Relaxed structures: PbTa on amorphous ZrO2

The learned potential PET-MAD made the oxide and the electrode by melting and quenching. DFT then relaxed the atoms toward forces of 0.1 eV/Å.

A periodic stack of oxide and electrode (O84Pb25Ta25Zr42), relaxed in r2SCAN:
176
Lattice="10.5 0 0 0 10.5 0 0 0 27.6705" pbc="T T T"
Zr 6.822 8.714 0.27
Zr 4.212 0.228 0.482
Zr 8.072 2.067 0.468
Zr 3.819 3.622 0.599
O 0.429 5.534 0.676
O 7.274 0.179 0.957
O 7.449 4.076 0.967
O 5.913 6.907 0.981
O 1.946 2.956 1.214
Zr 9.994 7.118 1.203
O 2.382 0.061 1.431
O 9.834 3.006 1.362
O 5.066 9.194 1.509
O 4.797 1.867 1.791
O 2.461 7.811 1.795
O 8.22 8.453 1.82
O 10.49 0.328 1.973
O 4.179 5.06 1.988
Zr 4.299 7.448 2.355
O 8.864 5.925 2.54
O 7.878 1.909 2.635
Zr 8.548 10.252 2.605
Zr 0.94 2.189 2.747
Zr 8.362 3.963 2.893
Zr 1.693 9.256 3.048
O 10.465 8.011 3.125
Zr 5.87 1.529 3.606
O 2.611 3.194 3.847
O 6.275 3.653 3.833
O 3.624 8.935 3.776
O 6.814 10.26 3.779
O 10.185 3.393 3.872
Zr 4.181 4.649 3.978
O 1.544 0.687 4.088
O 5.309 6.537 4.107
O 2.757 6.096 4.164
Zr 9.076 6.92 4.31
O 9.349 10.386 4.51
O 4.269 0.994 4.797
O 8.321 4.917 4.799
O 7.717 7.979 5.32
O 1.502 8.828 5.35
O 6.895 1.663 5.579
O 10.441 6.261 5.569
Zr 2.832 2.314 5.655
O 4.455 3.593 5.748
Zr 3.684 9.642 5.682
Zr 10.27 4.04 5.843
Zr 1.993 6.573 5.846
Zr 7.607 10.239 5.782
Zr 0.401 0.12 5.932
Zr 5.81 7.237 5.927
Zr 6.901 3.775 5.981
O 0.697 2.186 6.076
O 5.686 9.365 6.266
O 1.749 4.628 6.371
O 3.759 7.563 6.376
O 2.51 0.45 6.677
O 6.301 5.541 6.738
O 8.678 3.482 6.865
O 9.228 10.271 6.982
Pb 6.729 2.892 9.531
Pb 9.423 4.848 9.557
Pb 1.434 9.082 9.603
Pb 5.102 7.557 9.725
Pb 9.656 1.238 9.808
Pb 2.77 1.443 9.865
Pb 6.127 0 9.985
Pb 1.841 6.082 10.377
Pb 4.174 3.937 11.009
Pb 9.333 8.43 11.052
Ta 0.85 3.191 11.505
Ta 3.473 9.729 11.796
Pb 7.044 5.935 11.882
Ta 8.499 3.205 12.092
Ta 0.915 0.368 12.285
Ta 10.094 5.689 12.498
Ta 4.23 6.964 12.497
Ta 6.32 8.866 12.494
Ta 8.381 0.471 12.56
Ta 5.766 1.308 12.733
Ta 2.29 4.982 13.139
Ta 1.557 7.954 13.119
Ta 2.964 2.007 13.303
Ta 5.153 4.254 13.836
Ta 8.787 7.839 13.993
Ta 0.233 3.055 14.082
Ta 4.062 9.426 14.257
Ta 8.248 4.911 14.422
Ta 7.684 2.332 14.741
Ta 6.167 7.087 14.783
Ta 6.967 10.065 14.888
Pb 10.006 0.156 15.074
Ta 0.479 5.839 15.102
Ta 3.447 6.502 15.178
Pb 4.762 1.553 15.618
Ta 2.849 3.834 15.619
Ta 6.176 4.237 16.287
Pb 1.469 8.483 16.302
Ta 9.617 3.719 16.58
Pb 8.507 6.46 16.895
Pb 4.842 8.758 17.008
Pb 1.307 2.085 17.384
Pb 7.642 1.706 17.701
Pb 7.869 9.143 17.71
Pb 1.381 5.41 17.956
Pb 4.716 5.977 18.159
Pb 4.414 2.842 18.54
Pb 0.284 10.043 18.644
Pb 7.835 4.473 19.032
Pb 3.376 10.392 19.056
O 2.209 7.028 20.641
O 1.456 3.731 21.077
O 5.141 3.805 21.124
O 9.696 6.62 21.137
Zr 0.889 5.676 21.318
O 7.906 9.038 21.329
O 3.976 9.556 21.263
O 8.53 2.43 21.39
O 10.255 0.435 21.666
Zr 8.017 0.358 21.934
O 6.173 1.227 21.925
Zr 10.483 2.588 21.957
Zr 3.41 7.731 21.983
O 3.216 2.044 22.131
Zr 6.842 3.572 22.116
Zr 3.575 4.014 22.389
O 4.686 6.289 22.438
Zr 8.474 7.398 22.474
Zr 4.383 0.55 22.632
O 10.05 4.34 22.791
O 7.46 5.417 22.773
O 2.167 5.657 22.951
O 1.987 8.541 23.194
Zr 0.602 10.121 23.33
O 6.732 7.884 23.519
O 9.728 8.675 23.491
O 5.315 4.08 23.676
O 10.433 1.727 23.846
O 7.803 0.119 23.936
O 4.576 9.265 23.917
O 2.46 0.285 24.049
O 7.709 2.86 24.037
Zr 5.819 6.216 24.188
O 2.829 3.597 24.367
O 4.838 1.496 24.468
O 9.051 6.584 24.483
Zr 9.004 4.562 24.567
O 3.817 6.818 24.99
Zr 6.427 9.309 24.968
Zr 2.171 5.522 25.115
Zr 2.931 8.731 25.082
Zr 8.996 1.245 25.323
Zr 2.803 1.818 25.312
Zr 5.92 2.972 25.389
O 7.088 4.934 25.438
O 0.074 10.091 25.375
O 0.326 4.853 25.53
O 1.321 7.456 25.51
Zr 9.769 8.08 25.67
O 6.227 7.38 26.007
O 8.086 9.251 26.192
O 9.196 3.188 26.303
O 7.107 1.685 26.353
O 1.236 1.89 26.549
O 2.727 10.086 26.619
O 5.418 9.804 26.683
O 4.117 1.984 26.902
O 5.275 4.285 26.938
O 2.547 4.477 26.88
O 9.455 0.859 27.286
O 8.57 6.842 27.336
Zr 0.515 3.795 27.395
Zr 6.841 5.63 27.407
Zr 0.82 0.045 27.578
O 0.101 8.649 27.63

A periodic stack of oxide and electrode (O84Pb25Ta25Zr42), relaxed in r2SCAN:
176
Lattice="10.5 0 0 0 10.5 0 0 0 27.5352" pbc="T T T"
O 3.804 3.088 0.009
Zr 1.56 5.484 0.037
O 4.518 10.175 0.009
Zr 3.519 8.472 0.112
Zr 7.726 2.472 0.197
O 0.442 0.83 0.41
Zr 1.907 2.231 0.672
O 5.847 1.663 0.769
O 4.64 6.681 0.763
O 8.306 0.636 0.87
O 6.473 4.286 1.027
O 2.148 7.19 1.157
O 6.481 8.986 1.284
O 7.85 6.621 1.371
O 1.768 4.072 1.54
O 10.47 5.987 1.575
Zr 4.82 3.435 1.745
O 9.252 8.991 1.77
O 3.347 1.228 1.856
Zr 5.263 0.094 2.1
Zr 8.821 4.911 2.062
Zr 9.846 0.597 2.188
O 8.654 2.714 2.229
O 3.896 8.952 2.242
Zr 0.472 7.754 2.457
O 0.953 1.928 2.74
O 0.947 9.78 2.821
O 3.764 4.83 2.892
Zr 3.918 6.921 2.898
Zr 7.496 8.128 2.876
O 5.441 2.192 3.173
O 5.97 6.782 3.18
O 6.83 10.122 3.411
Zr 2.358 0.58 3.549
Zr 1.686 3.964 3.661
O 10.141 4.214 3.683
O 1.94 7.181 3.778
O 9.388 7.342 3.78
O 7.559 4.657 3.871
O 9.289 0.777 4.234
O 2.893 2.502 4.349
O 4.221 0.098 4.384
Zr 8.607 2.924 4.404
O 4.244 6.954 4.993
O 7.232 8.157 4.962
Zr 4.894 2.534 5.127
Zr 6.286 5.965 5.081
O 6.955 1.848 5.37
O 1.959 4.919 5.386
Zr 7.154 10.283 5.405
O 1.696 0.201 5.558
O 5.288 4.357 5.63
Zr 2.311 6.777 5.787
Zr 9.089 7.558 5.808
O 9.843 2.555 5.986
Zr 10.33 0.682 6.061
O 0.501 7.538 6.183
O 7.939 6.048 6.296
Zr 3.851 10.223 6.341
O 8.935 9.69 6.361
O 5.74 9.801 6.654
O 4.155 1.597 6.756
O 2.996 8.477 7.162
Pb 2.356 3.337 8.206
Pb 5.175 6.024 8.499
Pb 8.531 4.6 8.984
Pb 0.955 5.881 8.989
Ta 2.869 7.911 9.006
Pb 10.241 1.729 9.294
Pb 5.632 2.878 9.281
Pb 7.752 7.731 10.059
Pb 4.35 10.214 10.197
Pb 7.466 0.408 10.365
Pb 1.077 9.71 10.62
Ta 2.669 1.945 10.816
Ta 3.453 4.696 10.958
Ta 4.706 7.289 11.144
Ta 0.614 3.918 11.249
Ta 6.375 5.066 11.359
Ta 2.002 7.043 11.537
Ta 8.487 2.969 11.702
Pb 9.266 5.954 12.232
Ta 5.071 2.66 12.326
Ta 0.286 1.419 12.515
Ta 6.776 7.334 13.109
Pb 5.892 10.153 13.066
Ta 3.105 0.623 13.207
Ta 2.337 3.267 13.352
Ta 3.813 8.114 13.532
Ta 4.302 5.389 13.661
Pb 0.789 9.027 13.679
Ta 6.955 4.315 13.851
Ta 1.36 5.995 13.877
Ta 9.935 3.648 14.154
Pb 8.118 1.326 14.33
Ta 4.47 2.55 15.111
Ta 8.783 5.969 15.152
Ta 6.042 6.83 15.566
Pb 1.241 1.553 15.687
Ta 2.233 4.488 15.854
Ta 3.306 7.178 15.942
Pb 3.75 10.092 16.065
Ta 7.469 3.711 16.317
Pb 7.975 8.87 16.43
Ta 4.868 4.778 16.658
Pb 0.436 7.34 16.657
Pb 10.168 4.218 17.413
Pb 9.123 1.157 17.507
Pb 5.911 1.429 17.468
Pb 3.09 2.634 18.141
Pb 5.192 8.205 18.243
Pb 7.526 5.924 18.284
Pb 2.499 5.995 18.691
Zr 6.191 1.138 20.473
O 7.385 2.705 20.548
O 7.732 10.45 20.566
O 4.985 6.304 20.788
O 2.567 4.5 21.101
O 4.71 2.416 21.37
Zr 4.466 4.508 21.505
O 1.055 6.784 21.59
O 7.367 7.913 21.584
O 0.125 9.893 21.6
O 10.494 2.884 21.683
Zr 5.278 8.076 21.69
O 5.153 10.213 21.667
O 9.191 5.108 21.892
Zr 8.424 3.156 22.131
Zr 0.813 4.855 22.051
Zr 8.662 9.599 22.098
O 2.486 10.462 22.514
O 6.649 4.683 22.578
Zr 1.45 8.498 22.56
Zr 0.746 1.184 22.698
O 3.49 7.891 22.705
O 9.045 1.141 22.919
Zr 7.933 6.393 22.862
Zr 4.11 1.126 22.967
O 2.44 2.444 23.02
O 9.506 7.833 23.078
O 6.453 1.963 23.282
O 4.156 4.905 23.469
O 5.888 7.415 23.602
O 7.518 9.758 23.825
O 0.75 4.436 24.059
O 8.269 3.47 24.233
O 0.55 9.593 24.208
O 1.589 7.223 24.276
Zr 5.952 3.852 24.388
Zr 3.562 6.629 24.459
O 4.734 0.069 24.694
Zr 7.794 1.248 24.651
O 0.674 1.726 24.651
O 4.252 2.633 24.735
O 8.773 6.041 24.711
Zr 2.236 3.204 24.96
Zr 10.212 7.603 25.033
Zr 6.005 8.965 25.02
Zr 9.651 4.233 25.618
O 5.966 5.274 25.747
O 4.347 7.882 25.813
O 2.796 5.332 25.896
Zr 0.807 0.077 26
O 6.48 2.515 25.96
O 9.011 2.025 26.175
O 6.959 10.488 26.192
O 2.528 1.359 26.313
O 9.685 9.111 26.334
O 0.098 6.09 26.387
O 7.073 7.831 26.399
Zr 4.725 1.393 26.472
O 0.957 3.56 26.672
O 1.927 9.082 26.669
O 8.77 4.314 27.498
Zr 6.36 6.17 27.492
Zr 8.042 9.307 27.52

A periodic stack of oxide and electrode (O84Pb25Ta25Zr42), relaxed in r2SCAN:
176
Lattice="10.5 0 0 0 10.5 0 0 0 27.7285" pbc="T T T"
O 4.61 2.062 0.011
Zr 7.03 5.22 0.35
Zr 3.721 6.88 0.367
Zr 8.82 8.562 0.356
O 2.6 0.019 0.547
Zr 9.86 3.584 0.546
O 4.877 8.594 0.55
O 8.595 1.779 0.734
O 1.149 2.255 0.815
O 1.97 7.766 0.987
Zr 6.487 1.834 1.111
O 0 9.985 1.125
O 0.809 4.725 1.192
O 7.368 7.282 1.175
O 5.216 5.844 1.251
O 9.898 7.373 1.577
O 5.325 0.37 1.809
O 3.272 3.531 1.836
O 6.333 3.768 1.777
O 8.55 4.848 1.846
O 7.947 9.674 1.85
Zr 1.933 9.433 2.153
Zr 6 8.976 2.285
Zr 1.087 6.275 2.365
Zr 9.36 0.711 2.511
O 3.224 6.372 2.61
O 9.888 2.756 2.737
Zr 4.583 4.684 2.831
Zr 1.641 2.683 2.905
Zr 8.4 6.8 3.038
O 7.445 1.594 3.064
O 0.955 0.531 3.25
O 3.763 9.16 3.213
Zr 7.856 3.589 3.448
O 6.354 7.477 3.602
O 1.372 8.123 3.749
O 3.22 1.732 3.774
O 1.776 4.466 3.838
O 10.223 6.098 3.801
O 5.74 3.532 4.083
O 6.204 10.036 4.189
O 7.795 5.351 4.432
O 9.233 0.406 4.532
Zr 3.434 7.297 4.583
O 8.731 8.073 4.579
Zr 4.187 0.275 4.656
O 4.367 5.486 4.781
Zr 0.702 0.463 5.329
Zr 7.341 0.961 5.255
O 0.784 2.471 5.413
O 8.106 2.943 5.413
Zr 0.055 7.439 5.429
Zr 6.751 8.284 5.572
O 4.673 8.37 5.728
O 5.35 1.565 5.81
Zr 1.366 4.409 5.811
O 1.958 6.562 5.767
O 2.614 10.419 5.801
Zr 4.888 3.658 5.948
O 0.261 9.218 6.288
Zr 8.068 4.949 6.45
O 10.119 5.487 6.405
O 7.329 9.946 6.535
O 3.027 3.835 6.655
O 7.44 6.787 6.696
O 6.285 4.247 7.134
Pb 2.518 9.168 8.066
Pb 5.62 10.413 8.829
Pb 8.64 1.153 9.189
Pb 9.35 8.695 9.262
Pb 6.659 7.026 9.608
Pb 9.11 4.793 9.746
Pb 1.143 0.624 10.149
Pb 6.273 2.954 10.054
Pb 1.564 3.854 10.142
Pb 4.412 5.285 10.86
Pb 1.078 7.314 10.892
Pb 3.99 8.707 10.916
Pb 4.119 1.351 11.629
Ta 6.811 9.78 11.665
Ta 8.948 2.383 11.935
Ta 8.64 7.356 12.001
Ta 9.523 10.106 12.092
Ta 7.395 4.79 12.227
Ta 10.368 5.03 12.632
Ta 5.935 7.255 12.69
Ta 1.034 2.172 12.768
Ta 1.969 9.956 12.979
Ta 2.557 4.476 13.091
Ta 6.971 1.362 13.436
Ta 2.92 7.165 13.386
Ta 4.646 9.634 13.842
Ta 5.338 4.77 13.919
Ta 0.005 8.303 13.947
Ta 7.545 9.099 14.329
Ta 9.694 0.802 14.538
Ta 8.881 3.523 14.506
Ta 8.076 6.309 14.609
Pb 4.055 2.198 14.687
Ta 0.551 6.021 15.163
Ta 1.142 3.383 15.345
Ta 5.321 7.247 15.357
Ta 1.89 0.4 15.479
Ta 3.256 5.286 15.643
Ta 2.574 8.193 15.761
Pb 7.428 1.359 16.557
Pb 10.083 8.937 16.848
Pb 5.001 9.931 16.925
Pb 6.016 4.437 16.967
Pb 9.088 4.791 17.361
Pb 10.34 1.758 17.531
Pb 7.442 7.596 17.567
Pb 3.069 2.68 17.734
Pb 1.439 5.614 18.058
Pb 4.285 6.923 18.255
Pb 2.292 9.876 18.293
O 0.643 0.041 20.839
O 0.738 3.898 21.074
O 4.122 9.058 21.11
O 7.8 4.871 21.168
O 1.801 7.253 21.221
O 3.134 1.851 21.319
Zr 2.581 10.458 21.341
O 4.05 5.161 21.465
O 5.827 7.148 21.643
Zr 2.608 3.692 21.654
O 7.627 10.357 21.754
O 8.605 2.235 21.905
Zr 9.459 4.105 21.941
Zr 3.65 7.207 21.982
Zr 9.716 0.473 22.105
Zr 6.175 5.246 22.158
Zr 6.029 9.189 22.162
O 5.292 0.417 22.805
O 9.967 5.921 22.82
Zr 0.6 7.539 22.774
O 9.805 9.09 22.918
Zr 6.886 1.542 22.999
O 5.977 3.407 23.004
O 2.144 9.374 23.007
O 0.556 1.501 23.252
O 2.33 3.868 23.605
O 4.643 8.238 23.634
O 2.332 6.91 23.779
O 7.155 8.507 23.846
O 9.472 3.724 24.041
O 4.825 5.645 24.04
O 7.313 5.623 24.17
O 8.466 0.571 24.265
Zr 0.797 2.839 24.652
Zr 2.943 8.908 24.816
Zr 8.868 9.037 24.797
Zr 5.997 7.19 24.942
O 10.212 7.461 24.881
O 6.582 2.043 24.957
Zr 9.473 5.578 25.03
Zr 5.928 3.971 25.136
Zr 2.922 5.406 25.146
O 0.897 4.864 25.464
O 4.293 10.068 25.615
O 4.053 3.715 25.68
O 1.391 9.667 25.858
O 3.747 7.287 25.998
O 2.018 1.963 26.101
Zr 8.066 1.449 26.202
O 7.865 7.888 26.262
O 10.011 2.289 26.387
O 5.98 5.731 26.433
O 9.282 10.124 26.593
O 7.049 3.314 27.018
O 8.979 5.082 26.975
Zr 0.78 0.525 27.123
O 6.64 0.43 27.238
O 2.898 5.207 27.266
Zr 4.535 0.01 27.478
Zr 2.977 3.148 27.523
